Relaxed structures from a DFT study of Zr on In's site at the antiphase boundary on (110) in InP (F-43m)

They can include metastable forms and reference structures, such as a clean host or a free molecule. Learned potentials proposed many of the starting structures, and made any amorphous part.

A guest at one site (In95P96Zr, charge +1), relaxed in r2SCAN:
192
Lattice="0 11.8138 0 -12.5304 0 0 0 0 33.4291" pbc="T T T"
P -8.355 4.76 0.994
P -4.175 4.76 0.994
P 0.001 4.76 0.999
P -8.351 10.663 0.989
P -4.179 10.663 0.989
P 0.001 10.664 1.024
In -10.441 3.285 1.056
In -6.265 3.286 1.062
In -2.088 3.285 1.056
In -10.437 9.191 1.069
In -6.265 9.186 1.06
In -2.092 9.19 1.069
In -8.341 0.324 3.058
In -4.188 0.324 3.058
In 0.001 0.353 3.075
In -8.352 6.242 3.061
In -4.178 6.242 3.061
In 0.001 6.24 3.069
P -10.431 1.8 3.162
P -6.265 1.808 3.165
P -2.098 1.8 3.162
P -10.444 7.717 3.174
P -6.265 7.712 3.165
P -2.086 7.717 3.174
P -8.342 4.778 5.149
P -4.188 4.778 5.149
P -8.341 10.678 5.147
P -4.189 10.678 5.147
In -10.424 3.326 5.216
In -2.105 3.326 5.216
P 0.001 4.766 5.151
P 0 10.642 5.204
In -6.265 3.294 5.254
In -10.385 9.169 5.285
In -6.265 9.188 5.262
In -2.144 9.169 5.285
Zr 0 0.438 7.105
In -8.347 6.079 7.345
In -4.183 6.079 7.345
In 0.001 6.09 7.333
In -8.292 0.139 7.352
In -4.236 0.139 7.351
P -6.264 1.741 7.357
P -10.357 1.761 7.367
P -2.172 1.762 7.367
P -10.433 7.615 7.363
P -6.265 7.624 7.359
P -2.096 7.615 7.363
In 0.001 10.207 9.236
P -10.459 8.621 9.334
P -2.07 8.621 9.334
P -10.447 2.698 9.371
P -6.265 2.692 9.358
P -2.083 2.698 9.371
In -8.342 4.244 9.39
In -4.187 4.244 9.39
In 0 4.257 9.38
P -6.265 8.593 9.354
In -8.353 10.123 9.401
In -4.177 10.123 9.401
In -10.449 7.049 11.44
In -2.081 7.049 11.44
In -10.448 1.109 11.467
In -6.265 1.12 11.454
In -2.081 1.11 11.467
In -6.265 7.028 11.454
P 0.001 11.454 11.49
P -8.362 5.575 11.556
P -4.167 5.575 11.556
P 0.001 5.573 11.554
P -8.353 11.47 11.558
P -4.176 11.47 11.558
P -10.443 2.623 13.533
P -6.265 2.627 13.529
P -2.086 2.623 13.533
P -10.441 8.532 13.53
P -6.265 8.526 13.536
P -2.088 8.532 13.53
In -8.355 4.097 13.635
In -4.174 4.097 13.635
In 0 4.098 13.636
In -8.351 10 13.641
In -4.178 10 13.641
In 0.001 10.003 13.601
In -10.443 1.144 15.634
In -6.265 1.149 15.634
In -2.086 1.144 15.634
In -6.265 7.049 15.637
In -10.443 7.053 15.632
In -2.087 7.053 15.632
P -8.355 5.578 15.705
P -4.174 5.578 15.705
P 0.001 5.578 15.705
P -8.352 11.487 15.705
P -4.177 11.487 15.705
P 0.001 11.482 15.68
P -10.443 2.624 17.717
P -6.265 2.627 17.718
P -2.087 2.624 17.717
P -10.441 8.533 17.715
P -6.265 8.532 17.718
P -2.088 8.533 17.715
In -8.354 4.098 17.799
In -4.175 4.098 17.799
In 0.001 4.099 17.799
In -8.352 10.006 17.799
In -4.177 10.006 17.799
In 0.001 10.007 17.784
In -10.442 1.14 19.795
In -6.265 1.142 19.796
In -2.087 1.14 19.795
In -6.265 7.048 19.796
In -10.442 7.05 19.794
In -2.087 7.05 19.794
P -8.354 5.576 19.89
P -4.175 5.576 19.89
P 0.001 5.577 19.89
P -8.353 11.483 19.89
P -4.176 11.483 19.891
P 0.001 11.48 19.881
P -10.442 2.614 21.868
P -6.265 2.616 21.868
P -2.087 2.614 21.868
P -10.442 8.522 21.868
P -6.265 8.521 21.869
P -2.088 8.522 21.868
In -8.354 4.079 21.984
In -4.175 4.079 21.984
In 0.001 4.079 21.984
In -8.353 9.986 21.984
In -4.177 9.986 21.985
In 0.001 9.987 21.981
In -10.442 1.286 24.047
In -6.265 1.287 24.046
In -2.088 1.286 24.047
In -10.442 7.193 24.047
In -6.265 7.192 24.047
In -2.088 7.193 24.047
P -8.354 5.657 24.069
P -4.176 5.657 24.069
P 0.001 5.658 24.069
P -8.353 11.565 24.069
P -4.176 11.565 24.069
P 0.001 11.564 24.07
In -10.442 3.141 26.077
In -6.265 3.142 26.076
In -2.087 3.141 26.077
P -8.354 4.678 26.059
P -4.176 4.678 26.059
P 0.001 4.678 26.06
In -10.441 9.048 26.077
In -6.265 9.048 26.076
In -2.088 9.048 26.077
P -8.353 10.584 26.059
P -4.177 10.584 26.059
P 0.001 10.584 26.061
In 0.001 0.348 28.145
In -8.352 0.35 28.138
In -4.177 0.35 28.138
In -8.354 6.257 28.139
In -4.175 6.257 28.139
In 0.001 6.258 28.14
P -10.442 1.813 28.259
P -6.265 1.815 28.258
P -2.087 1.813 28.259
P -10.442 7.723 28.261
P -6.265 7.721 28.258
P -2.087 7.723 28.261
P -8.355 4.761 30.237
P -4.174 4.761 30.237
P 0.001 4.761 30.239
P -8.353 10.667 30.236
P -4.177 10.667 30.236
In -10.443 3.287 30.328
In -6.265 3.29 30.328
In -2.087 3.287 30.328
In -10.441 9.195 30.332
In -6.265 9.194 30.327
In -2.088 9.195 30.332
P 0.001 10.669 30.251
In -8.351 0.331 32.323
In -4.179 0.331 32.323
In 0.001 0.331 32.343
In -8.355 6.238 32.325
In -4.174 6.238 32.325
In 0.001 6.238 32.327
P -10.441 1.803 32.41
P -6.265 1.807 32.41
P -2.089 1.803 32.41
P -10.443 7.713 32.415
P -6.265 7.709 32.408
P -2.086 7.713 32.415

A guest at one site (In95P96Zr, charge +1), relaxed in r2SCAN:
192
Lattice="0 11.8138 0 -12.5304 0 0 0 0 33.4291" pbc="T T T"
In -10.442 3.303 1.041
P -8.348 4.761 0.99
P -4.177 4.766 0.989
P -0.005 4.761 0.99
P -12.528 10.678 0.994
P -8.356 10.678 0.994
P -4.177 10.666 0.994
In -6.258 3.285 1.059
In -2.095 3.285 1.059
In -10.442 9.201 1.061
In -6.267 9.195 1.066
In -2.087 9.195 1.066
In -12.526 6.263 3.04
In -8.358 6.263 3.04
In -8.334 0.328 3.072
In -4.177 0.323 3.07
In -0.02 0.328 3.072
In -4.177 6.241 3.059
P -10.442 1.84 3.2
P -6.259 1.813 3.165
P -2.095 1.813 3.166
P -10.442 7.729 3.169
P -6.265 7.717 3.171
P -2.088 7.717 3.171
P -12.502 4.741 5.122
P -8.383 4.741 5.122
P -4.177 4.781 5.148
P -12.528 10.681 5.154
P -8.356 10.681 5.154
P -4.177 10.672 5.152
Zr -10.442 3.282 5.291
In -6.241 3.281 5.268
In -2.113 3.282 5.268
In -10.442 9.213 5.266
In -6.267 9.208 5.265
In -2.086 9.208 5.265
In -8.345 0.179 7.34
In -4.177 0.18 7.336
In -0.009 0.179 7.34
In -4.177 6.084 7.345
P -10.442 7.629 7.342
P -6.27 7.619 7.34
P -2.084 7.619 7.34
P -6.265 1.725 7.36
P -2.089 1.725 7.36
P -10.442 1.757 7.401
In -12.522 6.077 7.351
In -8.362 6.077 7.352
P -10.442 8.598 9.338
P -6.273 8.599 9.331
P -2.08 8.599 9.331
P -10.442 2.702 9.398
P -6.262 2.698 9.353
P -2.092 2.698 9.353
In -8.346 4.233 9.398
In -4.177 4.239 9.381
In -0.007 4.233 9.398
In -12.524 10.139 9.383
In -8.361 10.139 9.383
In -4.177 10.135 9.365
In -6.26 1.12 11.445
In -2.094 1.12 11.445
In -10.442 7.033 11.447
In -6.264 7.038 11.443
In -2.09 7.038 11.443
In -10.442 1.11 11.475
P -4.177 11.46 11.542
P -8.352 5.572 11.558
P -4.177 5.571 11.55
P -0.002 5.572 11.558
P -8.35 11.467 11.552
P -0.004 11.467 11.552
P -10.442 2.624 13.541
P -6.263 2.62 13.527
P -2.09 2.62 13.527
P -10.442 8.529 13.531
P -6.263 8.528 13.531
P -2.09 8.528 13.531
In -8.351 4.093 13.636
In -4.177 4.096 13.631
In -0.003 4.093 13.636
In -8.352 9.997 13.637
In -4.177 10.002 13.634
In -0.002 9.997 13.637
In -10.442 1.144 15.64
In -6.265 1.146 15.632
In -2.089 1.146 15.632
In -10.442 7.05 15.632
In -6.264 7.05 15.632
In -2.089 7.05 15.632
P -8.353 5.577 15.704
P -4.177 5.576 15.703
P 0 5.577 15.704
P -8.353 11.485 15.703
P -4.177 11.485 15.702
P -0.001 11.485 15.703
P -10.442 2.626 17.721
P -6.265 2.625 17.716
P -2.088 2.625 17.716
P -10.442 8.532 17.715
P -6.265 8.532 17.715
P -2.089 8.532 17.715
In -8.353 4.098 17.799
In -4.177 4.098 17.798
In 0 4.098 17.799
In -8.353 10.005 17.797
In -4.177 10.005 17.796
In 0 10.005 17.797
In -10.442 1.141 19.797
In -6.265 1.142 19.794
In -2.088 1.142 19.794
In -10.442 7.049 19.794
In -6.265 7.049 19.794
In -2.088 7.049 19.794
P -8.353 5.577 19.889
P -4.177 5.577 19.888
P 0 5.577 19.889
P -8.353 11.483 19.889
P -4.177 11.483 19.888
P 0 11.483 19.889
P -10.442 2.616 21.869
P -6.265 2.616 21.867
P -2.088 2.616 21.867
P -10.442 8.523 21.867
P -6.265 8.523 21.867
P -2.088 8.523 21.867
In -8.353 4.08 21.983
In -4.177 4.08 21.982
In 0 4.08 21.983
In -8.353 9.987 21.983
In -4.177 9.987 21.982
In 0 9.987 21.983
In -10.442 1.288 24.046
In -6.265 1.288 24.044
In -2.088 1.288 24.044
In -10.442 7.195 24.045
In -6.265 7.195 24.045
In -2.088 7.195 24.045
P -8.354 5.66 24.068
P -4.177 5.66 24.066
P 0 5.66 24.068
P -8.353 11.567 24.067
P -4.177 11.567 24.067
P 0 11.567 24.067
In -10.442 3.144 26.076
In -6.265 3.144 26.073
In -2.089 3.144 26.074
P -8.353 4.68 26.058
P -4.177 4.681 26.057
P 0 4.68 26.058
In -10.442 9.051 26.074
In -6.265 9.051 26.074
In -2.088 9.051 26.074
P -8.353 10.588 26.058
P -4.177 10.587 26.057
P 0 10.588 26.058
In -8.353 0.355 28.136
In -4.177 0.354 28.136
In -0.001 0.355 28.136
In -8.354 6.261 28.136
In -4.177 6.262 28.135
In 0 6.261 28.136
P -10.442 1.818 28.259
P -6.265 1.819 28.257
P -2.089 1.819 28.257
P -10.442 7.725 28.257
P -6.266 7.725 28.257
P -2.088 7.726 28.257
P -8.353 4.765 30.236
P -4.177 4.769 30.235
P -0.001 4.765 30.236
P -8.354 10.673 30.235
P -4.177 10.671 30.234
P 0.001 10.673 30.235
In -10.442 3.295 30.326
In -6.263 3.293 30.326
In -2.09 3.293 30.326
In -10.442 9.199 30.326
In -6.265 9.199 30.326
In -2.088 9.2 30.326
In -8.349 0.337 32.321
In -4.177 0.33 32.324
In -0.004 0.337 32.321
In -8.354 6.245 32.32
In -4.177 6.247 32.323
In 0 6.245 32.32
P -10.442 1.806 32.409
P -6.262 1.809 32.407
P -2.091 1.809 32.407
P -10.442 7.719 32.411
P -6.267 7.72 32.41
P -2.086 7.72 32.41

A guest at one site (In95P96Zr, charge +1), relaxed in r2SCAN:
192
Lattice="0 11.8138 0 -12.5304 0 0 0 0 33.4291" pbc="T T T"
In -10.442 3.294 1.045
In -2.088 3.294 1.045
P -8.351 4.757 0.998
P -4.178 4.757 0.998
P 0 4.763 0.998
P -8.349 10.67 0.989
P -4.181 10.67 0.989
P 0 10.695 1.041
In -6.265 3.278 1.061
In -10.422 9.182 1.079
In -6.265 9.183 1.069
In -2.108 9.182 1.079
In -8.325 0.312 3.074
In -4.205 0.312 3.074
Zr 0 0.361 3.11
In -8.347 6.236 3.073
In -4.182 6.236 3.072
In 0.001 6.238 3.076
P -10.441 1.806 3.179
P -6.265 1.819 3.174
P -2.089 1.806 3.179
P -10.439 7.708 3.172
P -6.265 7.715 3.172
P -2.09 7.708 3.172
P 0 10.654 5.114
P -8.346 4.774 5.153
P -4.183 4.774 5.153
P 0.001 4.774 5.154
P -8.346 10.681 5.16
P -4.183 10.681 5.161
In -10.435 3.325 5.297
In -6.265 3.297 5.283
In -2.094 3.325 5.297
In -10.404 9.183 5.272
In -6.265 9.199 5.274
In -2.126 9.183 5.272
In 0.001 0.188 7.34
In -8.351 6.09 7.346
In -4.178 6.09 7.346
In 0.001 6.09 7.347
In -8.348 0.184 7.351
In -4.181 0.184 7.351
P -10.438 1.721 7.351
P -6.265 1.726 7.361
P -2.091 1.721 7.351
P -10.442 7.629 7.357
P -6.265 7.629 7.357
P -2.087 7.629 7.357
P -10.444 2.698 9.343
P -6.265 2.706 9.35
P -2.085 2.698 9.343
P -10.439 8.609 9.346
P -6.265 8.606 9.348
P -2.091 8.609 9.346
In -8.356 4.237 9.379
In -4.173 4.237 9.379
In 0.001 4.237 9.379
In -8.349 10.144 9.38
In -4.18 10.145 9.381
In 0.001 10.132 9.372
In -10.439 1.126 11.441
In -6.265 1.129 11.445
In -2.091 1.126 11.441
In -10.442 7.032 11.444
In -6.265 7.032 11.443
In -2.087 7.032 11.444
P -8.354 5.568 11.549
P -4.175 5.567 11.549
P 0.001 5.567 11.549
P 0.001 11.477 11.535
P -8.351 11.475 11.551
P -4.178 11.475 11.551
P -10.442 2.623 13.526
P -6.265 2.625 13.53
P -2.087 2.623 13.526
P -10.441 8.532 13.526
P -6.265 8.529 13.528
P -2.088 8.532 13.526
In -8.354 4.096 13.631
In -4.175 4.096 13.631
In 0.001 4.095 13.631
In -8.352 10.003 13.631
In -4.178 10.003 13.631
In 0.001 10.004 13.621
In -10.441 1.146 15.627
In -6.265 1.147 15.629
In -2.088 1.146 15.627
In -10.442 7.054 15.627
In -6.265 7.052 15.628
In -2.087 7.054 15.627
P -8.354 5.58 15.701
P -4.175 5.58 15.701
P 0.001 5.58 15.7
P -8.353 11.486 15.701
P -4.177 11.486 15.701
P 0.001 11.486 15.694
P -10.442 2.626 17.713
P -6.265 2.627 17.714
P -2.087 2.626 17.713
P -10.442 8.534 17.713
P -6.265 8.533 17.714
P -2.088 8.534 17.713
In -8.354 4.1 17.793
In -4.176 4.1 17.793
In 0.001 4.1 17.793
In -8.353 10.007 17.794
In -4.177 10.007 17.794
In 0.001 10.007 17.79
In -10.442 1.143 19.79
In -6.265 1.144 19.79
In -2.088 1.143 19.79
In -6.265 7.05 19.79
In -10.442 7.051 19.79
In -2.087 7.051 19.79
P -8.354 5.578 19.887
P -4.176 5.578 19.887
P 0.001 5.578 19.887
P -8.353 11.485 19.887
P -4.176 11.485 19.887
P 0.001 11.484 19.885
P -10.442 2.616 21.865
P -6.265 2.617 21.865
P -2.087 2.616 21.865
P -10.442 8.524 21.866
P -6.265 8.523 21.865
P -2.088 8.524 21.866
In -8.354 4.081 21.979
In -4.176 4.081 21.979
In 0 4.081 21.979
In -8.353 9.988 21.978
In -4.177 9.988 21.978
In 0.001 9.988 21.979
In -10.441 1.287 24.041
In -6.265 1.288 24.041
In -2.088 1.287 24.041
In -10.442 7.195 24.042
In -6.265 7.194 24.041
In -2.088 7.195 24.042
P -8.354 5.659 24.066
P -4.176 5.659 24.066
P 0 5.66 24.067
P -8.353 11.566 24.065
P -4.177 11.566 24.065
P 0.001 11.566 24.07
In -10.442 3.143 26.071
In -6.265 3.144 26.071
In -2.088 3.143 26.071
P -8.354 4.68 26.057
P -4.176 4.68 26.057
P 0 4.68 26.057
In -10.441 9.05 26.073
In -6.265 9.05 26.071
In -2.089 9.05 26.073
P -8.353 10.587 26.056
P -4.177 10.587 26.056
P 0.001 10.586 26.061
In -8.351 0.354 28.133
In -4.178 0.354 28.133
In 0 0.354 28.139
In -8.354 6.261 28.134
In -4.175 6.261 28.134
In 0 6.26 28.134
P -10.441 1.817 28.256
P -6.265 1.821 28.257
P -2.088 1.817 28.257
P -10.443 7.726 28.259
P -6.265 7.723 28.255
P -2.087 7.726 28.259
P -8.355 4.769 30.238
P -4.174 4.769 30.238
P 0 4.768 30.238
P -8.351 10.669 30.232
P -4.179 10.669 30.232
P 0.001 10.669 30.247
In -10.442 3.294 30.321
In -6.265 3.296 30.325
In -2.088 3.294 30.321
In -10.438 9.198 30.328
In -6.265 9.191 30.326
In -2.091 9.198 30.328
In -8.347 0.33 32.317
In -4.183 0.33 32.317
In 0 0.349 32.318
In -8.356 6.24 32.33
In -4.174 6.24 32.329
In 0 6.242 32.328
P -10.436 1.806 32.404
P -6.265 1.808 32.405
P -2.093 1.806 32.404
P -10.446 7.722 32.416
P -6.265 7.71 32.412
P -2.084 7.722 32.416

A guest at one site (In95P96Zr, charge +1), relaxed in r2SCAN:
192
Lattice="0 11.8138 0 -12.5304 0 0 0 0 33.4291" pbc="T T T"
P -12.516 4.747 0.993
P -8.367 4.747 0.994
P -4.176 4.769 0.997
P -8.353 10.664 0.999
P -4.176 10.664 0.999
P 0.001 10.664 0.999
Zr -10.442 3.285 1.064
In -6.239 3.261 1.077
In -2.114 3.261 1.077
In -10.441 9.19 1.078
In -6.262 9.187 1.078
In -2.09 9.187 1.078
In -8.333 0.325 3.076
In -4.176 0.324 3.081
In -0.02 0.325 3.076
In -12.528 6.248 3.106
In -8.355 6.248 3.106
In -4.176 6.235 3.089
P -10.442 1.835 3.158
P -6.259 1.812 3.182
P -2.093 1.812 3.182
P -10.441 7.72 3.175
P -6.264 7.712 3.172
P -2.088 7.712 3.173
P -8.347 4.767 5.164
P -4.176 4.771 5.162
P -0.005 4.767 5.164
P -12.527 10.684 5.155
P -8.356 10.684 5.154
P -4.176 10.672 5.154
In -10.441 3.32 5.312
In -6.258 3.301 5.288
In -2.095 3.301 5.288
In -10.442 9.214 5.28
In -6.268 9.21 5.276
In -2.085 9.21 5.276
In -8.347 0.184 7.348
In -4.176 0.18 7.345
In -0.005 0.184 7.348
In -4.176 6.098 7.348
P -10.441 1.715 7.359
P -6.262 1.722 7.36
P -2.09 1.722 7.36
In -8.352 6.097 7.352
In 0 6.097 7.352
P -10.442 7.634 7.356
P -6.266 7.635 7.356
P -2.087 7.635 7.356
P -10.441 2.704 9.345
P -6.263 2.703 9.349
P -2.09 2.703 9.349
P -10.441 8.61 9.348
P -6.265 8.61 9.349
P -2.088 8.61 9.349
In -8.352 4.237 9.379
In -4.176 4.241 9.378
In -0.001 4.237 9.379
In -8.353 10.143 9.379
In -4.176 10.145 9.379
In 0.001 10.144 9.379
In -10.441 1.126 11.441
In -6.264 1.127 11.442
In -2.089 1.127 11.442
In -10.441 7.033 11.441
In -6.265 7.033 11.441
In -2.088 7.033 11.441
P 0.001 5.568 11.55
P -8.353 11.477 11.549
P 0 11.477 11.549
P -8.353 5.568 11.55
P -4.176 5.569 11.551
P -4.176 11.476 11.55
P -10.441 2.624 13.528
P -6.265 2.624 13.529
P -2.088 2.624 13.529
P -10.441 8.531 13.528
P -6.265 8.531 13.528
P -2.087 8.531 13.528
In -8.353 4.096 13.629
In -4.176 4.097 13.63
In 0 4.096 13.629
In -8.353 10.004 13.629
In -4.176 10.003 13.629
In 0.001 10.004 13.629
In -10.441 1.146 15.626
In -6.264 1.146 15.626
In -2.088 1.146 15.626
In -10.441 7.054 15.626
In -6.265 7.054 15.626
In -2.088 7.054 15.626
P -8.353 5.58 15.701
P -4.176 5.58 15.701
P 0.001 5.58 15.701
P -8.353 11.487 15.701
P -4.176 11.486 15.701
P 0.001 11.487 15.701
P -10.441 2.626 17.715
P -6.265 2.627 17.714
P -2.088 2.627 17.714
P -10.441 8.533 17.714
P -6.265 8.533 17.714
P -2.088 8.533 17.714
In -8.353 4.1 17.791
In -4.176 4.1 17.791
In 0.001 4.1 17.791
In -8.353 10.007 17.791
In -4.176 10.006 17.791
In 0.001 10.007 17.791
In -10.441 1.143 19.789
In -6.264 1.143 19.787
In -2.088 1.143 19.787
In -6.265 7.05 19.788
In -2.088 7.05 19.788
In -10.442 7.05 19.788
P -8.353 5.578 19.887
P -4.176 5.578 19.886
P 0.001 5.578 19.887
P -8.353 11.485 19.887
P -4.176 11.484 19.886
P 0.001 11.485 19.887
P -10.441 2.616 21.868
P -6.265 2.616 21.864
P -2.088 2.616 21.864
P -10.442 8.523 21.865
P -6.265 8.523 21.865
P -2.087 8.523 21.865
In -8.353 4.08 21.976
In -4.176 4.08 21.975
In 0 4.08 21.976
In -8.353 9.987 21.976
In -4.176 9.987 21.975
In 0.001 9.987 21.976
In -10.441 1.283 24.041
In -6.264 1.286 24.038
In -2.089 1.286 24.038
In -10.442 7.192 24.038
In -6.265 7.192 24.038
In -2.087 7.192 24.038
P -8.353 5.657 24.066
P -4.176 5.658 24.064
P 0.001 5.657 24.066
P -8.352 11.565 24.067
P -4.176 11.564 24.065
P 0 11.565 24.067
In -10.441 3.141 26.072
In -6.262 3.142 26.067
In -2.09 3.142 26.067
P -8.353 4.677 26.057
P -4.176 4.681 26.056
P 0 4.677 26.057
In -10.442 9.047 26.068
In -6.265 9.048 26.068
In -2.088 9.048 26.068
P -8.354 10.585 26.057
P -4.176 10.584 26.055
P 0.001 10.585 26.057
In -4.176 0.347 28.133
In -8.348 0.351 28.131
In -0.004 0.351 28.131
In -8.353 6.261 28.128
In -4.176 6.262 28.13
In 0.001 6.261 28.128
P -10.441 1.811 28.259
P -6.262 1.815 28.253
P -2.09 1.815 28.253
P -10.441 7.726 28.257
P -6.266 7.726 28.257
P -2.086 7.726 28.257
P -8.348 4.762 30.233
P -4.176 4.765 30.23
P -0.005 4.762 30.233
P -12.528 10.672 30.235
P -8.355 10.672 30.235
P -4.176 10.667 30.237
In -10.441 3.304 30.308
In -6.259 3.287 30.321
In -2.094 3.287 30.321
In -10.441 9.196 30.327
In -6.264 9.193 30.329
In -2.088 9.193 30.329
In -8.325 0.313 32.332
In -4.176 0.32 32.331
In -0.028 0.312 32.332
In -4.176 6.233 32.322
In -8.352 6.255 32.306
In 0 6.255 32.306
P -10.441 1.813 32.432
P -6.259 1.809 32.407
P -2.093 1.81 32.407
P -10.441 7.719 32.414
P -6.262 7.713 32.416
P -2.091 7.713 32.416
